Relaxed structures from a DFT study of an adatom of Sb on free-standing monolayer 2H-MoS2

They can include metastable forms and reference structures, such as a clean host or a free molecule. Learned potentials proposed many of the starting structures, and made any amorphous part.

A slab (Mo36S72Sb, net moment 3 μB), relaxed in r2SCAN+rVV10:
109
Lattice="19.0338 0 0 -9.5169 16.4837 0 0 0 19" pbc="T T F"
S -0.002 1.831 6.474
S 3.173 1.831 6.471
S 6.345 1.831 6.472
S 9.517 1.831 6.472
S 12.688 1.831 6.471
S 15.863 1.831 6.474
S -1.586 4.577 6.476
S 1.586 4.58 6.471
S 4.758 4.579 6.471
S 7.931 4.578 6.471
S 11.103 4.579 6.471
S 14.276 4.58 6.471
S -3.172 7.325 6.474
S -0.001 7.325 6.474
S 3.172 7.327 6.472
S 6.344 7.326 6.471
S 9.517 7.326 6.471
S 12.69 7.327 6.472
S -4.758 10.074 6.473
S -1.586 10.073 6.474
S 1.586 10.074 6.473
S 4.758 10.074 6.472
S 7.931 10.073 6.471
S 11.104 10.074 6.472
S -6.345 12.822 6.474
S -3.173 12.821 6.474
S 0 12.821 6.474
S 3.173 12.822 6.474
S 6.343 12.82 6.471
S 9.518 12.82 6.471
S -7.933 15.569 6.476
S -4.759 15.568 6.474
S -1.586 15.567 6.473
S 1.587 15.568 6.474
S 4.76 15.569 6.476
S 7.931 15.57 6.474
Mo -0.001 0.001 8.033
Mo 3.172 0.001 8.03
Mo 6.344 0 8.029
Mo 9.517 0 8.029
Mo 12.69 0.001 8.03
Mo 15.863 0.001 8.033
Mo -1.586 2.746 8.033
Mo 1.588 2.748 8.024
Mo 4.759 2.747 8.027
Mo 7.931 2.747 8.027
Mo 11.102 2.747 8.027
Mo 14.273 2.748 8.024
Mo -3.173 5.494 8.03
Mo 0 5.494 8.03
Mo 3.173 5.495 8.027
Mo 6.345 5.495 8.026
Mo 9.517 5.495 8.026
Mo 12.689 5.495 8.027
Mo -4.759 8.242 8.029
Mo -1.586 8.242 8.03
Mo 1.586 8.242 8.029
Mo 4.758 8.242 8.027
Mo 7.931 8.242 8.026
Mo 11.103 8.242 8.027
Mo -6.345 10.989 8.029
Mo -3.172 10.989 8.03
Mo 0 10.989 8.03
Mo 3.172 10.989 8.029
Mo 6.344 10.988 8.027
Mo 9.517 10.988 8.027
Mo -7.932 13.736 8.03
Mo -4.759 13.737 8.03
Mo -1.586 13.736 8.03
Mo 1.586 13.737 8.03
Mo 4.759 13.736 8.03
Mo 7.931 13.734 8.024
S 0.003 1.833 9.586
S 3.173 1.833 9.584
S 6.345 1.832 9.584
S 9.516 1.832 9.584
S 12.688 1.833 9.584
S 15.859 1.833 9.586
S -1.586 4.579 9.588
S 1.588 4.579 9.584
S 4.759 4.579 9.582
S 7.931 4.579 9.582
S 11.102 4.579 9.582
S 14.273 4.579 9.584
S -3.173 7.326 9.585
S 0.001 7.326 9.585
S 3.173 7.326 9.584
S 6.345 7.326 9.582
S 9.516 7.326 9.582
S 12.688 7.326 9.584
S -4.759 10.073 9.585
S -1.586 10.073 9.585
S 1.587 10.073 9.585
S 4.759 10.073 9.584
S 7.931 10.072 9.582
S 11.102 10.073 9.584
S -6.345 12.82 9.585
S -3.172 12.821 9.585
S 0 12.821 9.585
S 3.173 12.82 9.585
S 6.346 12.819 9.584
S 9.516 12.819 9.584
S -7.93 15.568 9.588
S -4.758 15.569 9.585
S -1.586 15.568 9.585
S 1.586 15.569 9.585
S 4.758 15.568 9.588
S 7.931 15.565 9.586
Sb 17.446 0.917 12.529

A slab (Mo36S72Sb, net moment 1 μB), relaxed in rev-vdW-DF2:
109
Lattice="19.0201 0 0 -9.5101 16.4719 0 0 0 19" pbc="T T F"
S 0.003 1.839 6.744
S 15.848 1.845 6.733
S 6.329 12.8 6.735
S 9.522 12.801 6.731
S -7.916 15.557 6.745
S 4.741 15.555 6.738
S 3.17 1.831 6.755
S 6.341 1.83 6.756
S 9.509 1.83 6.755
S 12.679 1.832 6.751
S -1.584 4.577 6.757
S 1.586 4.58 6.755
S 4.755 4.576 6.755
S 7.925 4.576 6.755
S 11.095 4.577 6.754
S 14.265 4.58 6.753
S -3.169 7.322 6.759
S -0.001 7.322 6.759
S 3.168 7.321 6.758
S 6.339 7.32 6.754
S 9.511 7.32 6.754
S 12.681 7.322 6.756
S -4.754 10.067 6.759
S -1.585 10.066 6.761
S 1.583 10.066 6.759
S 4.751 10.063 6.753
S 7.925 10.064 6.75
S 11.099 10.064 6.753
S -6.339 12.812 6.757
S -3.17 12.811 6.76
S -0.001 12.811 6.759
S 3.168 12.811 6.755
S -4.752 15.556 6.756
S -1.586 15.555 6.758
S 1.58 15.555 6.754
S 7.928 15.56 6.758
Mo 0.022 0.015 8.314
Mo 6.341 0.001 8.325
Mo 9.51 0.001 8.324
Mo 12.677 -0.001 8.317
Mo 15.827 0.023 8.294
Mo 1.583 2.75 8.32
Mo 4.756 2.746 8.323
Mo 7.925 2.746 8.323
Mo 11.095 2.746 8.321
Mo 14.269 2.747 8.317
Mo 17.433 2.739 8.319
Mo -3.171 5.49 8.324
Mo 0.001 5.49 8.325
Mo 3.171 5.491 8.324
Mo 6.34 5.491 8.323
Mo 9.51 5.491 8.322
Mo 12.679 5.491 8.323
Mo -4.755 8.236 8.326
Mo -1.585 8.236 8.328
Mo 1.585 8.236 8.327
Mo 4.755 8.236 8.323
Mo 7.925 8.235 8.32
Mo 11.095 8.236 8.323
Mo -6.341 10.981 8.324
Mo -3.171 10.982 8.328
Mo 0 10.982 8.328
Mo 3.17 10.981 8.324
Mo 6.338 10.98 8.316
Mo 9.512 10.983 8.316
Mo -4.755 13.728 8.326
Mo -1.585 13.727 8.328
Mo 1.585 13.727 8.324
Mo 4.761 13.73 8.313
Mo 7.932 13.694 8.289
Mo 11.087 13.728 8.318
Mo -6.337 16.469 8.321
S 0.001 1.831 9.891
S 3.17 1.831 9.888
S 6.34 1.831 9.892
S 9.511 1.832 9.891
S 12.681 1.83 9.886
S 15.849 1.822 9.887
S -1.587 4.569 9.89
S 1.586 4.576 9.893
S 4.756 4.576 9.891
S 7.926 4.576 9.891
S 11.095 4.575 9.89
S 14.265 4.573 9.89
S -3.171 7.319 9.894
S 0 7.32 9.895
S 3.172 7.321 9.893
S 6.342 7.322 9.89
S 9.509 7.321 9.89
S 12.679 7.32 9.892
S -4.757 10.067 9.894
S -1.585 10.066 9.896
S 1.587 10.067 9.895
S 4.757 10.067 9.889
S 7.925 10.067 9.886
S 11.092 10.068 9.889
S -6.348 12.814 9.89
S -3.171 12.812 9.896
S 0.002 12.813 9.895
S 3.178 12.816 9.887
S 6.351 12.813 9.88
S 9.499 12.816 9.885
S -7.924 15.559 9.89
S -4.754 15.558 9.893
S -1.584 15.558 9.893
S 1.586 15.558 9.89
S 4.759 15.565 9.881
S 7.921 15.555 9.859
Sb 8.006 15.582 12.269

A slab (Mo36S72Sb, charge -1), relaxed in rev-vdW-DF2:
109
Lattice="19.0201 0 0 -9.5101 16.4719 0 0 0 19" pbc="T T F"
S 0.002 1.85 6.747
S 15.849 1.849 6.748
S 6.324 12.801 6.746
S 9.526 12.8 6.747
S -7.907 15.549 6.747
S 4.738 15.549 6.749
S 3.167 1.829 6.776
S 6.34 1.828 6.781
S 9.511 1.828 6.782
S 12.684 1.829 6.777
S -1.585 4.578 6.782
S 1.583 4.582 6.779
S 4.754 4.577 6.78
S 7.926 4.575 6.782
S 11.098 4.576 6.781
S 14.267 4.582 6.78
S -3.168 7.324 6.788
S -0.002 7.324 6.788
S 3.167 7.323 6.785
S 6.339 7.322 6.78
S 9.512 7.321 6.78
S 12.683 7.323 6.786
S -4.751 10.067 6.788
S -1.585 10.067 6.792
S 1.582 10.067 6.788
S 4.749 10.065 6.779
S 7.925 10.069 6.775
S 11.101 10.065 6.779
S -6.337 12.811 6.782
S -3.168 12.809 6.788
S -0.001 12.809 6.788
S 3.168 12.811 6.782
S -4.751 15.553 6.78
S -1.585 15.553 6.787
S 1.581 15.553 6.78
S 7.925 15.557 6.765
Mo 0.031 0.017 8.301
Mo 15.821 0.018 8.301
Mo 1.576 2.746 8.338
Mo 4.754 2.745 8.345
Mo 7.925 2.744 8.349
Mo 11.097 2.744 8.346
Mo 14.275 2.746 8.339
Mo 17.435 2.731 8.335
Mo 3.169 5.49 8.349
Mo 6.34 5.491 8.348
Mo 9.512 5.491 8.348
Mo 4.755 8.238 8.349
Mo 7.925 8.237 8.344
Mo 11.095 8.238 8.35
Mo 6.335 10.989 8.337
Mo 9.515 10.989 8.337
Mo 4.768 13.734 8.335
Mo 7.925 13.691 8.3
Mo 11.082 13.734 8.334
Mo -6.345 16.464 8.338
Mo 3.175 16.464 8.339
Mo 6.339 -0.001 8.35
Mo 9.512 -0.001 8.351
Mo -3.17 5.491 8.351
Mo 0.001 5.491 8.351
Mo 12.682 5.491 8.35
Mo -4.753 8.237 8.356
Mo -1.585 8.236 8.358
Mo 1.584 8.237 8.355
Mo -6.34 10.981 8.351
Mo -3.17 10.982 8.359
Mo 0 10.982 8.358
Mo 3.17 10.982 8.351
Mo -4.754 13.727 8.351
Mo -1.585 13.725 8.357
Mo 1.585 13.727 8.352
S -0.003 1.806 9.908
S 3.162 1.826 9.908
S 6.337 1.831 9.916
S 9.514 1.83 9.916
S 12.689 1.826 9.909
S 15.855 1.806 9.909
S -1.585 4.559 9.912
S 1.583 4.569 9.915
S 4.754 4.573 9.915
S 7.925 4.575 9.915
S 11.097 4.573 9.916
S 14.268 4.569 9.916
S -3.17 7.318 9.924
S 0 7.318 9.924
S 3.172 7.32 9.918
S 6.342 7.323 9.914
S 9.508 7.323 9.915
S 12.678 7.321 9.919
S -4.758 10.068 9.924
S -1.585 10.066 9.926
S 1.588 10.068 9.924
S 4.76 10.073 9.915
S 7.925 10.075 9.907
S 11.09 10.073 9.915
S -6.355 12.821 9.912
S -3.173 12.813 9.925
S 0.003 12.813 9.925
S 3.185 12.821 9.912
S 6.36 12.826 9.908
S 9.49 12.827 9.907
S -7.948 15.566 9.908
S -4.763 15.559 9.916
S -1.585 15.559 9.92
S 1.593 15.558 9.917
S 4.779 15.566 9.908
S 7.927 15.555 9.91
Sb 7.926 15.559 12.254
